Relaxed structures from a DFT study of interstitial H at the 1/2⟨110⟩ edge dislocation in Pd (Fm-3m)

They can include metastable forms and reference structures, such as a clean host or a free molecule. Learned potentials proposed many of the starting structures, and made any amorphous part.

The defect in the dipole's cell (HPd744), relaxed in PBEsol with the first 494 atoms held:
745
Lattice="42.7653 0 0 0.0709 26.8455 2.3746 0 0 9.4982" pbc="T T T"
Pd 17.099 1.223 0.717
Pd 42.672 1.163 0.729
Pd 2.759 1.301 0.702
Pd 5.615 1.403 0.681
Pd 8.49 1.445 0.675
Pd 11.375 1.429 0.677
Pd 14.242 1.353 0.69
Pd 28.56 7.422 0.691
Pd 31.296 7.415 0.692
Pd 34.032 7.45 0.688
Pd 25.825 7.469 0.686
Pd 36.768 7.527 0.678
Pd 23.094 7.56 0.677
Pd 17.703 7.836 0.699
Pd 2.09 7.926 0.721
Pd 36.985 0.884 0.775
Pd 39.826 1.018 0.753
Pd 15.075 7.994 0.783
Pd 4.701 8.055 0.832
Pd 12.482 8.064 0.921
Pd 9.889 8.043 1.013
Pd 7.291 8.064 0.969
Pd 1.243 3.424 1.444
Pd 15.761 3.484 1.424
Pd 4.111 3.552 1.403
Pd 7.01 3.616 1.367
Pd 9.948 3.619 1.358
Pd 12.875 3.589 1.381
Pd 35.514 3.035 1.523
Pd 38.33 3.146 1.502
Pd 18.623 3.336 1.463
Pd 41.16 3.28 1.475
Pd 27.237 9.691 1.487
Pd 29.941 9.666 1.484
Pd 32.646 9.678 1.485
Pd 35.349 9.732 1.488
Pd 24.538 9.759 1.493
Pd 38.043 9.832 1.492
Pd 21.853 9.876 1.502
Pd 19.187 10.027 1.525
Pd 40.721 9.968 1.505
Pd 0.616 10.122 1.538
Pd 16.535 10.191 1.566
Pd 3.267 10.27 1.586
Pd 5.924 10.349 1.65
Pd 13.882 10.313 1.624
Pd 37.923 16.639 1.573
Pd 40.577 16.795 1.613
Pd 0.483 16.94 1.633
Pd 16.674 16.993 1.633
Pd 3.171 17.056 1.639
Pd 5.872 17.128 1.643
Pd 11.281 17.143 1.644
Pd 13.982 17.092 1.639
Pd 8.577 17.154 1.645
Pd 11.226 10.348 1.686
Pd 8.577 10.352 1.699
Pd 8.475 5.786 1.98
Pd 11.438 5.781 2
Pd 14.426 5.729 2.107
Pd 5.493 5.775 2.059
Pd 39.642 5.413 2.242
Pd 20.17 5.457 2.229
Pd 42.453 5.544 2.21
Pd 17.334 5.599 2.187
Pd 2.546 5.68 2.16
Pd 31.3 5.176 2.292
Pd 34.073 5.216 2.284
Pd 22.97 5.331 2.259
Pd 36.852 5.298 2.267
Pd 33.977 11.957 2.293
Pd 36.66 12.037 2.307
Pd 20.579 12.222 2.337
Pd 39.332 12.167 2.324
Pd 41.996 12.32 2.348
Pd 4.317 26.004 2.342
Pd 12.827 26.043 2.337
Pd 7.152 26.075 2.332
Pd 9.99 26.089 2.332
Pd 17.918 12.384 2.362
Pd 1.894 12.47 2.375
Pd 15.253 12.525 2.39
Pd 4.564 12.58 2.404
Pd 7.238 12.622 2.434
Pd 9.909 12.623 2.443
Pd 12.581 12.602 2.422
Pd 39.099 18.989 2.442
Pd 4.473 19.346 2.444
Pd 15.414 19.299 2.449
Pd 7.209 19.397 2.438
Pd 9.945 19.406 2.438
Pd 12.681 19.374 2.441
Pd 38.553 25.603 2.409
Pd 41.402 25.748 2.385
Pd 1.48 25.888 2.362
Pd 15.665 25.943 2.352
Pd 41.786 19.131 2.461
Pd 1.74 19.254 2.455
Pd 9.933 1.444 3.05
Pd 21.734 7.62 3.048
Pd 38.132 7.58 3.047
Pd 40.849 7.706 3.042
Pd 38.405 0.949 3.139
Pd 41.248 1.09 3.115
Pd 1.333 1.235 3.09
Pd 15.671 1.293 3.078
Pd 4.186 1.359 3.065
Pd 7.05 1.432 3.051
Pd 12.811 1.399 3.056
Pd 27.192 7.44 3.064
Pd 29.928 7.414 3.066
Pd 32.664 7.428 3.065
Pd 24.458 7.51 3.056
Pd 35.4 7.484 3.058
Pd 0.767 7.849 3.065
Pd 19.036 7.759 3.056
Pd 16.382 7.917 3.107
Pd 3.401 8 3.143
Pd 35.302 14.25 3.103
Pd 37.971 14.367 3.131
Pd 13.777 8.047 3.224
Pd 40.634 14.519 3.158
Pd 0.533 14.671 3.181
Pd 16.62 14.729 3.186
Pd 3.207 14.797 3.197
Pd 13.942 14.833 3.203
Pd 5.89 14.87 3.212
Pd 8.575 14.893 3.223
Pd 11.259 14.882 3.219
Pd 3.027 21.535 3.233
Pd 5.805 21.612 3.218
Pd 8.577 21.646 3.212
Pd 11.348 21.633 3.215
Pd 14.124 21.575 3.226
Pd 5.997 8.076 3.279
Pd 40.196 21.293 3.289
Pd 0.238 21.423 3.258
Pd 8.589 8.047 3.383
Pd 11.187 8.053 3.356
Pd 8.476 3.621 3.733
Pd 11.417 3.611 3.74
Pd 17.194 3.412 3.819
Pd 42.581 3.352 3.835
Pd 2.674 3.493 3.799
Pd 14.322 3.546 3.776
Pd 5.555 3.595 3.758
Pd 36.921 3.086 3.888
Pd 39.743 3.211 3.863
Pd 25.887 9.719 3.865
Pd 28.589 9.673 3.86
Pd 31.293 9.667 3.858
Pd 33.998 9.699 3.861
Pd 23.193 9.812 3.871
Pd 36.698 9.776 3.864
Pd 20.518 9.949 3.886
Pd 39.384 9.897 3.871
Pd 42.053 10.044 3.894
Pd 17.86 10.109 3.918
Pd 1.941 10.2 3.935
Pd 4.595 10.321 3.991
Pd 12.553 10.34 4.032
Pd 15.209 10.262 3.968
Pd 39.249 16.718 3.97
Pd 41.91 16.87 4
Pd 1.825 17.003 4.012
Pd 15.33 17.049 4.011
Pd 4.52 17.098 4.015
Pd 7.224 17.146 4.019
Pd 12.632 17.124 4.016
Pd 9.929 17.153 4.02
Pd 41.49 23.557 4.024
Pd 1.553 23.69 3.998
Pd 15.594 23.741 3.99
Pd 4.367 23.796 3.978
Pd 12.782 23.831 3.973
Pd 7.174 23.86 3.968
Pd 9.977 23.872 3.967
Pd 9.901 10.349 4.076
Pd 7.252 10.355 4.055
Pd 38.644 23.414 4.054
Pd 6.989 5.788 4.382
Pd 9.954 5.783 4.352
Pd 12.933 5.767 4.423
Pd 4.006 5.738 4.491
Pd 15.892 5.67 4.529
Pd 21.572 5.391 4.62
Pd 38.245 5.352 4.63
Pd 18.758 5.527 4.585
Pd 41.043 5.477 4.601
Pd 1.108 5.613 4.563
Pd 32.686 5.19 4.664
Pd 35.461 5.252 4.652
Pd 32.635 11.937 4.661
Pd 35.319 11.989 4.675
Pd 37.998 12.097 4.69
Pd 40.665 12.242 4.71
Pd 19.249 12.303 4.723
Pd 0.562 12.397 4.736
Pd 42.824 25.82 4.747
Pd 2.899 25.951 4.726
Pd 5.735 26.046 4.71
Pd 14.246 25.999 4.718
Pd 8.571 26.089 4.706
Pd 11.409 26.073 4.708
Pd 3.228 12.533 4.763
Pd 16.587 12.46 4.75
Pd 5.901 12.609 4.794
Pd 8.574 12.625 4.817
Pd 11.244 12.617 4.81
Pd 13.917 12.572 4.78
Pd 37.772 18.913 4.79
Pd 40.437 19.062 4.831
Pd 0.378 19.195 4.834
Pd 3.105 19.305 4.824
Pd 14.048 19.342 4.819
Pd 5.841 19.377 4.815
Pd 8.577 19.406 4.812
Pd 11.313 19.395 4.813
Pd 39.978 25.675 4.771
Pd 5.615 1.403 5.43
Pd 8.49 1.445 5.424
Pd 11.375 1.429 5.426
Pd 14.242 1.353 5.44
Pd 28.56 7.422 5.44
Pd 31.296 7.415 5.441
Pd 34.032 7.45 5.437
Pd 25.825 7.469 5.435
Pd 36.768 7.527 5.427
Pd 23.094 7.56 5.426
Pd 39.493 7.641 5.417
Pd 20.381 7.686 5.423
Pd 17.703 7.836 5.448
Pd 42.196 7.776 5.423
Pd 36.985 0.884 5.524
Pd 39.826 1.018 5.502
Pd 17.099 1.223 5.466
Pd 42.672 1.163 5.478
Pd 2.759 1.301 5.452
Pd 2.09 7.926 5.47
Pd 15.075 7.994 5.532
Pd 36.638 14.301 5.492
Pd 39.303 14.441 5.519
Pd 41.965 14.597 5.545
Pd 4.701 8.055 5.581
Pd 1.869 14.739 5.564
Pd 17.954 14.658 5.551
Pd 4.548 14.841 5.579
Pd 15.282 14.788 5.569
Pd 7.233 14.886 5.593
Pd 9.917 14.891 5.597
Pd 12.601 14.864 5.586
Pd 41.603 21.359 5.647
Pd 1.634 21.482 5.619
Pd 15.515 21.529 5.611
Pd 4.417 21.579 5.599
Pd 7.191 21.635 5.588
Pd 9.963 21.645 5.587
Pd 12.735 21.609 5.594
Pd 7.291 8.064 5.718
Pd 12.482 8.064 5.67
Pd 38.778 21.224 5.683
Pd 9.889 8.043 5.763
Pd 7.01 3.616 6.116
Pd 9.948 3.619 6.107
Pd 12.875 3.589 6.13
Pd 18.623 3.336 6.212
Pd 41.16 3.28 6.225
Pd 1.243 3.424 6.193
Pd 15.761 3.484 6.173
Pd 4.111 3.552 6.153
Pd 27.237 9.691 6.236
Pd 29.941 9.666 6.233
Pd 32.646 9.678 6.234
Pd 35.349 9.732 6.237
Pd 24.538 9.759 6.242
Pd 38.043 9.832 6.241
Pd 35.514 3.035 6.272
Pd 38.33 3.146 6.251
Pd 21.853 9.876 6.251
Pd 19.187 10.027 6.274
Pd 40.721 9.968 6.254
Pd 0.616 10.122 6.287
Pd 16.535 10.191 6.316
Pd 3.267 10.27 6.336
Pd 37.923 16.639 6.322
Pd 5.771 23.834 6.346
Pd 8.575 23.873 6.341
Pd 11.379 23.858 6.343
Pd 5.924 10.349 6.399
Pd 11.226 10.348 6.435
Pd 13.882 10.313 6.373
Pd 8.577 10.352 6.448
Pd 40.577 16.795 6.362
Pd 0.483 16.94 6.382
Pd 16.674 16.993 6.382
Pd 3.171 17.056 6.388
Pd 5.872 17.128 6.392
Pd 11.281 17.143 6.393
Pd 13.982 17.092 6.388
Pd 8.577 17.154 6.395
Pd 40.069 23.486 6.413
Pd 0.141 23.626 6.385
Pd 2.961 23.748 6.362
Pd 14.187 23.792 6.355
Pd 8.475 5.786 6.729
Pd 11.438 5.781 6.749
Pd 5.493 5.775 6.808
Pd 17.334 5.599 6.937
Pd 2.546 5.68 6.909
Pd 14.426 5.729 6.856
Pd 31.3 5.176 7.041
Pd 34.073 5.216 7.034
Pd 22.97 5.331 7.008
Pd 36.852 5.298 7.016
Pd 39.642 5.413 6.991
Pd 20.17 5.457 6.978
Pd 42.453 5.544 6.959
Pd 33.977 11.957 7.042
Pd 36.66 12.037 7.057
Pd 20.579 12.222 7.086
Pd 39.332 12.167 7.073
Pd 41.996 12.32 7.097
Pd 17.918 12.384 7.111
Pd 1.894 12.47 7.124
Pd 15.253 12.525 7.139
Pd 41.402 25.748 7.134
Pd 1.48 25.888 7.111
Pd 15.665 25.943 7.102
Pd 4.317 26.004 7.091
Pd 12.827 26.043 7.086
Pd 7.152 26.075 7.082
Pd 9.99 26.089 7.081
Pd 4.564 12.58 7.153
Pd 7.238 12.622 7.183
Pd 9.909 12.623 7.192
Pd 12.581 12.602 7.171
Pd 39.099 18.989 7.191
Pd 41.786 19.131 7.21
Pd 1.74 19.254 7.204
Pd 4.473 19.346 7.193
Pd 15.414 19.299 7.198
Pd 7.209 19.397 7.187
Pd 9.945 19.406 7.187
Pd 12.681 19.374 7.19
Pd 38.553 25.603 7.159
Pd 1.333 1.235 7.839
Pd 15.671 1.293 7.827
Pd 4.186 1.359 7.814
Pd 7.05 1.432 7.799
Pd 9.933 1.444 7.799
Pd 12.811 1.399 7.805
Pd 27.192 7.44 7.813
Pd 29.928 7.414 7.815
Pd 32.664 7.428 7.814
Pd 24.458 7.51 7.805
Pd 35.4 7.484 7.807
Pd 21.734 7.62 7.797
Pd 38.132 7.58 7.796
Pd 40.849 7.706 7.791
Pd 0.767 7.849 7.814
Pd 19.036 7.759 7.804
Pd 38.405 0.949 7.887
Pd 41.248 1.09 7.864
Pd 16.382 7.917 7.856
Pd 3.401 8 7.892
Pd 35.302 14.25 7.852
Pd 37.971 14.367 7.88
Pd 40.634 14.519 7.907
Pd 0.533 14.671 7.93
Pd 16.62 14.729 7.935
Pd 3.207 14.797 7.946
Pd 13.777 8.047 7.973
Pd 5.997 8.076 8.028
Pd 13.942 14.833 7.953
Pd 5.89 14.87 7.961
Pd 8.575 14.893 7.972
Pd 11.259 14.883 7.968
Pd 40.196 21.293 8.038
Pd 0.238 21.423 8.007
Pd 3.027 21.535 7.982
Pd 5.805 21.612 7.967
Pd 8.577 21.646 7.961
Pd 11.348 21.633 7.964
Pd 14.124 21.575 7.975
Pd 8.589 8.047 8.132
Pd 11.187 8.053 8.105
Pd 2.674 3.493 8.548
Pd 14.322 3.546 8.525
Pd 5.555 3.595 8.507
Pd 8.476 3.621 8.482
Pd 11.417 3.611 8.489
Pd 36.921 3.086 8.637
Pd 39.743 3.211 8.612
Pd 17.194 3.412 8.568
Pd 42.581 3.352 8.584
Pd 25.887 9.719 8.614
Pd 28.589 9.673 8.609
Pd 31.293 9.667 8.607
Pd 33.998 9.699 8.61
Pd 23.193 9.812 8.62
Pd 36.698 9.776 8.613
Pd 20.518 9.949 8.635
Pd 39.384 9.897 8.62
Pd 42.053 10.044 8.642
Pd 17.86 10.109 8.667
Pd 1.941 10.2 8.684
Pd 4.595 10.321 8.74
Pd 15.209 10.262 8.717
Pd 39.249 16.718 8.719
Pd 41.91 16.87 8.749
Pd 1.553 23.69 8.748
Pd 15.594 23.741 8.739
Pd 4.367 23.796 8.727
Pd 12.782 23.831 8.722
Pd 7.174 23.86 8.717
Pd 9.977 23.872 8.716
Pd 9.901 10.349 8.825
Pd 12.553 10.34 8.781
Pd 7.252 10.355 8.804
Pd 1.825 17.003 8.761
Pd 15.33 17.049 8.76
Pd 4.52 17.098 8.764
Pd 7.224 17.146 8.768
Pd 12.632 17.124 8.765
Pd 9.929 17.153 8.769
Pd 38.644 23.414 8.804
Pd 41.49 23.557 8.773
Pd 6.989 5.788 9.131
Pd 9.954 5.783 9.101
Pd 4.006 5.738 9.24
Pd 12.933 5.767 9.172
Pd 18.758 5.527 9.334
Pd 1.108 5.613 9.312
Pd 15.892 5.67 9.278
Pd 32.686 5.19 9.413
Pd 35.461 5.252 9.401
Pd 21.572 5.391 9.368
Pd 38.245 5.352 9.379
Pd 41.043 5.477 9.35
Pd 32.635 11.937 9.41
Pd 35.319 11.989 9.424
Pd 37.998 12.097 9.438
Pd 40.665 12.242 9.459
Pd 19.249 12.303 9.472
Pd 0.562 12.397 9.485
Pd 3.228 12.533 9.512
Pd 16.587 12.46 9.499
Pd 5.901 12.609 9.543
Pd 13.917 12.572 9.529
Pd 37.772 18.913 9.539
Pd 39.978 25.675 9.52
Pd 42.824 25.82 9.496
Pd 2.899 25.951 9.474
Pd 5.735 26.046 9.459
Pd 14.246 25.999 9.467
Pd 8.571 26.089 9.455
Pd 11.409 26.073 9.457
Pd 8.574 12.625 9.566
Pd 11.244 12.617 9.559
Pd 40.437 19.062 9.58
Pd 0.378 19.195 9.583
Pd 3.105 19.305 9.573
Pd 14.048 19.342 9.568
Pd 5.841 19.377 9.564
Pd 8.577 19.406 9.561
Pd 11.313 19.395 9.562
Pd 39.493 7.641 10.166
Pd 20.381 7.686 10.172
Pd 42.196 7.776 10.172
Pd 36.638 14.301 10.241
Pd 39.303 14.441 10.268
Pd 41.965 14.597 10.294
Pd 1.869 14.739 10.313
Pd 17.954 14.658 10.3
Pd 4.548 14.841 10.328
Pd 15.282 14.788 10.318
Pd 7.233 14.886 10.342
Pd 9.917 14.891 10.346
Pd 12.601 14.864 10.335
Pd 4.417 21.579 10.348
Pd 7.191 21.635 10.337
Pd 9.963 21.645 10.336
Pd 12.735 21.609 10.343
Pd 38.778 21.224 10.432
Pd 41.603 21.359 10.396
Pd 1.634 21.482 10.368
Pd 15.515 21.529 10.36
Pd 0.141 23.626 11.134
Pd 2.961 23.748 11.111
Pd 5.771 23.834 11.095
Pd 14.187 23.792 11.104
Pd 8.575 23.873 11.09
Pd 11.379 23.858 11.092
Pd 40.069 23.486 11.162
Pd 19.951 1.074 0.742
Pd 28.477 0.741 0.791
Pd 31.315 0.734 0.794
Pd 25.639 0.81 0.781
Pd 34.15 0.784 0.79
Pd 22.798 0.93 0.764
Pd 29.904 2.946 1.535
Pd 27.1 2.981 1.528
Pd 32.707 2.966 1.534
Pd 24.289 3.067 1.514
Pd 21.465 3.191 1.491
Pd 24.655 16.54 1.535
Pd 27.314 16.465 1.47
Pd 32.614 16.462 1.457
Pd 35.271 16.509 1.52
Pd 22.005 16.694 1.584
Pd 19.349 16.853 1.617
Pd 28.674 18.757 2.137
Pd 31.271 18.763 2.133
Pd 33.862 18.743 2.246
Pd 25.755 5.236 2.279
Pd 28.529 5.183 2.289
Pd 28.608 11.932 2.286
Pd 31.293 11.927 2.283
Pd 25.924 11.975 2.301
Pd 23.246 12.076 2.317
Pd 26.086 18.746 2.273
Pd 36.46 18.837 2.374
Pd 23.483 18.888 2.394
Pd 20.831 19.044 2.447
Pd 27.078 25.414 2.437
Pd 29.962 25.375 2.449
Pd 32.842 25.394 2.449
Pd 24.211 25.517 2.422
Pd 35.703 25.476 2.435
Pd 21.357 25.657 2.398
Pd 18.507 25.807 2.375
Pd 18.135 19.184 2.456
H 27.021 21.782 2.786
Pd 24.219 0.865 3.148
Pd 21.375 1 3.129
Pd 18.525 1.15 3.105
Pd 27.286 14.208 3.082
Pd 29.957 14.192 3.063
Pd 32.628 14.198 3.073
Pd 24.612 14.279 3.114
Pd 21.947 14.418 3.14
Pd 29.897 0.731 3.168
Pd 27.058 0.766 3.16
Pd 32.734 0.753 3.169
Pd 35.568 0.829 3.159
Pd 19.286 14.579 3.166
Pd 16.906 21.474 3.247
Pd 22.53 21.207 3.316
Pd 37.349 21.156 3.334
Pd 19.702 21.346 3.276
Pd 25.404 21.065 3.394
Pd 34.423 21.051 3.426
Pd 28.522 21.022 3.529
Pd 31.446 21.03 3.518
Pd 28.639 16.466 3.818
Pd 31.288 16.462 3.81
Pd 31.306 2.949 3.91
Pd 25.696 3.018 3.897
Pd 28.502 2.956 3.907
Pd 34.11 2.995 3.904
Pd 22.879 3.125 3.878
Pd 20.046 3.262 3.853
Pd 25.984 16.49 3.88
Pd 33.942 16.474 3.863
Pd 23.33 16.611 3.936
Pd 36.598 16.566 3.923
Pd 20.679 16.775 3.978
Pd 18.014 16.927 4.001
Pd 21.252 23.47 4.042
Pd 18.415 23.615 4.014
Pd 27.014 23.228 4.126
Pd 29.972 23.205 4.15
Pd 32.895 23.208 4.131
Pd 24.107 23.329 4.083
Pd 35.782 23.282 4.094
Pd 29.974 18.771 4.494
Pd 24.364 5.279 4.644
Pd 27.377 18.75 4.575
Pd 32.568 18.746 4.554
Pd 27.143 5.204 4.66
Pd 29.915 5.174 4.666
Pd 27.266 11.949 4.667
Pd 29.951 11.926 4.657
Pd 24.584 12.018 4.684
Pd 21.912 12.145 4.701
Pd 24.786 18.803 4.72
Pd 35.157 18.774 4.69
Pd 17.084 25.878 4.738
Pd 22.163 18.967 4.803
Pd 19.487 19.116 4.829
Pd 16.776 19.245 4.827
Pd 28.52 25.384 4.818
Pd 31.409 25.381 4.827
Pd 34.276 25.429 4.82
Pd 25.641 25.456 4.805
Pd 37.13 25.536 4.797
Pd 22.78 25.586 4.786
Pd 19.93 25.733 4.762
Pd 28.622 14.198 5.444
Pd 31.293 14.192 5.439
Pd 28.476 0.739 5.538
Pd 31.314 0.732 5.543
Pd 25.64 0.808 5.529
Pd 34.151 0.785 5.54
Pd 22.8 0.927 5.513
Pd 19.951 1.074 5.492
Pd 25.949 14.235 5.473
Pd 33.966 14.216 5.462
Pd 23.278 14.342 5.502
Pd 20.617 14.498 5.528
Pd 18.303 21.413 5.635
Pd 23.98 21.134 5.729
Pd 35.897 21.095 5.747
Pd 21.115 21.277 5.668
Pd 26.97 21.04 5.852
Pd 29.971 21.033 5.914
Pd 32.928 21.032 5.857
Pd 21.465 3.19 6.24
Pd 27.313 16.471 6.221
Pd 29.964 16.466 6.18
Pd 32.614 16.462 6.206
Pd 29.904 2.945 6.284
Pd 27.1 2.98 6.277
Pd 32.707 2.966 6.283
Pd 24.29 3.066 6.262
Pd 24.655 16.539 6.286
Pd 35.271 16.509 6.269
Pd 22.006 16.693 6.333
Pd 19.349 16.853 6.366
Pd 37.216 23.344 6.448
Pd 22.682 23.394 6.434
Pd 19.832 23.544 6.402
Pd 17.003 23.681 6.376
Pd 28.486 23.198 6.506
Pd 31.435 23.2 6.518
Pd 34.343 23.235 6.49
Pd 25.56 23.258 6.47
Pd 28.674 18.766 6.89
Pd 31.272 18.763 6.881
Pd 25.755 5.236 7.027
Pd 28.529 5.183 7.038
Pd 28.608 11.932 7.035
Pd 31.293 11.927 7.031
Pd 25.924 11.976 7.05
Pd 33.862 18.744 6.995
Pd 26.084 18.759 7.022
Pd 23.246 12.076 7.066
Pd 36.46 18.837 7.123
Pd 23.481 18.885 7.145
Pd 21.356 25.657 7.148
Pd 18.507 25.807 7.125
Pd 20.83 19.043 7.196
Pd 18.135 19.184 7.205
Pd 27.078 25.408 7.183
Pd 29.959 25.371 7.195
Pd 32.844 25.396 7.2
Pd 24.214 25.512 7.169
Pd 35.703 25.476 7.184
Pd 27.285 14.209 7.831
Pd 29.958 14.191 7.811
Pd 32.629 14.198 7.822
Pd 29.894 0.728 7.916
Pd 27.058 0.768 7.909
Pd 32.732 0.751 7.917
Pd 35.568 0.829 7.908
Pd 24.221 0.864 7.897
Pd 21.377 0.998 7.877
Pd 18.525 1.149 7.854
Pd 24.612 14.28 7.863
Pd 21.947 14.418 7.89
Pd 19.286 14.579 7.915
Pd 19.703 21.346 8.024
Pd 16.906 21.474 7.996
Pd 25.453 21.079 8.146
Pd 22.534 21.205 8.063
Pd 37.349 21.156 8.083
Pd 34.421 21.051 8.175
Pd 28.472 21.034 8.262
Pd 31.446 21.029 8.269
Pd 25.696 3.018 8.646
Pd 22.879 3.125 8.627
Pd 20.046 3.262 8.601
Pd 25.983 16.493 8.629
Pd 28.641 16.461 8.566
Pd 31.289 16.462 8.559
Pd 33.943 16.474 8.612
Pd 31.305 2.949 8.659
Pd 28.502 2.957 8.656
Pd 34.11 2.995 8.653
Pd 23.33 16.613 8.686
Pd 36.598 16.566 8.672
Pd 20.679 16.775 8.727
Pd 18.014 16.927 8.75
Pd 24.117 23.322 8.821
Pd 35.782 23.283 8.843
Pd 21.255 23.469 8.791
Pd 18.416 23.615 8.763
Pd 27.015 23.222 8.853
Pd 29.959 23.196 8.886
Pd 32.893 23.208 8.882
Pd 29.974 18.769 9.239
Pd 27.382 18.743 9.319
Pd 32.568 18.746 9.303
Pd 27.143 5.204 9.409
Pd 29.915 5.174 9.415
Pd 24.364 5.279 9.393
Pd 27.266 11.948 9.416
Pd 29.951 11.925 9.406
Pd 24.584 12.018 9.433
Pd 35.158 18.775 9.439
Pd 21.912 12.146 9.45
Pd 24.79 18.813 9.466
Pd 37.129 25.536 9.546
Pd 22.786 25.582 9.533
Pd 19.931 25.732 9.511
Pd 17.085 25.878 9.487
Pd 22.163 18.966 9.552
Pd 19.487 19.116 9.578
Pd 16.776 19.245 9.577
Pd 28.515 25.382 9.565
Pd 31.402 25.375 9.573
Pd 34.275 25.428 9.569
Pd 25.645 25.455 9.552
Pd 25.948 14.234 10.222
Pd 28.623 14.194 10.192
Pd 31.293 14.192 10.188
Pd 33.966 14.216 10.211
Pd 23.278 14.343 10.251
Pd 20.616 14.498 10.277
Pd 21.11 21.277 10.416
Pd 18.302 21.413 10.384
Pd 23.96 21.134 10.458
Pd 35.897 21.095 10.496
Pd 26.945 21.038 10.558
Pd 29.97 21.029 10.641
Pd 32.93 21.031 10.607
Pd 29.965 16.463 10.928
Pd 17.003 23.681 11.125
Pd 28.497 23.208 11.245
Pd 34.342 23.235 11.239
Pd 25.544 23.273 11.209
Pd 37.215 23.344 11.197
Pd 22.681 23.394 11.182
Pd 19.832 23.544 11.151
Pd 31.429 23.197 11.265
